Relaxed crystal structures

Sr2FeOsO6 (Fm-3m), relaxed in r2SCAN:
{"group": "Fm-3m", "cell": {"a": 7.873}, "sites": [["Sr", "8c", 0.25, 0.25, 0.25], ["Fe", "4a", 0, 0, 0], ["Os", "4b", 0.5, 0.5, 0.5], ["O", "24e", 0.2531, 0, 0]]}

Sr2CoMnO6 (I4/mmm), relaxed in r2SCAN:
{"group": "I4/mmm", "cell": {"a": 5.386, "c": 7.777}, "sites": [["Sr", "4d", 0, 0.5, 0.25], ["Co", "2a", 0, 0, 0], ["Mn", "2b", 0, 0, 0.5], ["O", "4e", 0, 0, 0.259], ["O", "8h", 0.2493, 0.2493, 0]]}

Sr2PtCrO6 (P21/c), relaxed in r2SCAN:
{"group": "P2_1/n", "cell": {"a": 5.531, "b": 5.479, "c": 7.787, "beta": 89.9}, "sites": [["Sr", "4e", 0.9968, 0.022, 0.2497], ["Cr", "2c", 0, 0.5, 0], ["Pt", "2b", 0.5, 0, 0], ["O", "4e", 0.0578, 0.4945, 0.2439], ["O", "4e", 0.7294, 0.283, 0.0318], ["O", "4e", 0.7865, 0.7748, 0.0282]]}

BaSrFe2O6 (P63mc), relaxed in r2SCAN:
{"group": "P6_3mc", "cell": {"a": 5.564, "c": 9.347}, "sites": [["Sr", "2a", 0, 0, 0], ["Ba", "2b", "1/3", "2/3", 0.2755], ["Fe", "2b", "1/3", "2/3", 0.6357], ["Fe", "2b", "1/3", "2/3", 0.9134], ["O", "6c", 0.5037, 0.4963, 0.5297], ["O", "6c", 0.1825, 0.8175, 0.7928]]}

SrCdFe2O6 (P21), relaxed in r2SCAN:
{"group": "P2_1", "cell": {"a": 5.356, "b": 5.37, "c": 7.564, "beta": 89.88}, "sites": [["Cd", "2a", 0.7386, 0.035, -0.0006], ["Sr", "2a", 0.7519, 0.9905, 0.4999], ["Fe", "2a", 0.7543, 0.5099, 0.7579], ["Fe", "2a", 0.2415, 0.0091, 0.7555], ["O", "2a", 0.8376, 0.4881, 0.006], ["O", "2a", 0.7063, 0.5082, 0.4932], ["O", "2a", 0.467, 0.2834, 0.7917], ["O", "2a", 0.5227, 0.7897, 0.7912], ["O", "2a", 0.0232, 0.7398, 0.7229], ["O", "2a", 0.9811, 0.2336, 0.7241]]}

Sr2MnRhO6 (P21/c), relaxed in r2SCAN:
{"group": "P2_1/n", "cell": {"a": 5.487, "b": 5.442, "c": 7.729, "beta": 89.97}, "sites": [["Sr", "4e", 0.9983, 0.0149, 0.2499], ["Mn", "2c", 0, 0.5, 0], ["Rh", "2b", 0.5, 0, 0], ["O", "4e", 0.0479, 0.4982, 0.2438], ["O", "4e", 0.7334, 0.2788, 0.0248], ["O", "4e", 0.7791, 0.7674, 0.0247]]}

Sr2MnRhO6 (Cmc21), relaxed in r2SCAN:
{"group": "Cmc2_1", "cell": {"a": 5.455, "b": 9.626, "c": 9.334}, "sites": [["Sr", "4a", 0, -0.0178, 0], ["Sr", "4a", 0, 0.3288, 0.2515], ["Mn", "4a", 0, 0.3497, 0.6104], ["Rh", "4a", 0, 0.317, 0.8849], ["O", "4a", 0, 0.5333, 0.5371], ["O", "8b", 0.2433, 0.2938, 0.4846], ["O", "4a", 0, 0.1841, 0.716], ["O", "8b", 0.2325, 0.4105, 0.7593]]}

Sr2MnIrO6 (Cmc21), relaxed in r2SCAN:
{"group": "Cmc2_1", "cell": {"a": 5.466, "b": 9.638, "c": 9.409}, "sites": [["Sr", "4a", 0, -0.0187, 0], ["Sr", "4a", 0, 0.3283, 0.2484], ["Mn", "4a", 0, 0.3509, 0.6058], ["Ir", "4a", 0, 0.3168, 0.8806], ["O", "4a", 0, 0.5363, 0.5356], ["O", "8b", 0.2441, 0.2964, 0.4788], ["O", "4a", 0, 0.1852, 0.7104], ["O", "8b", 0.2342, 0.4113, 0.7562]]}
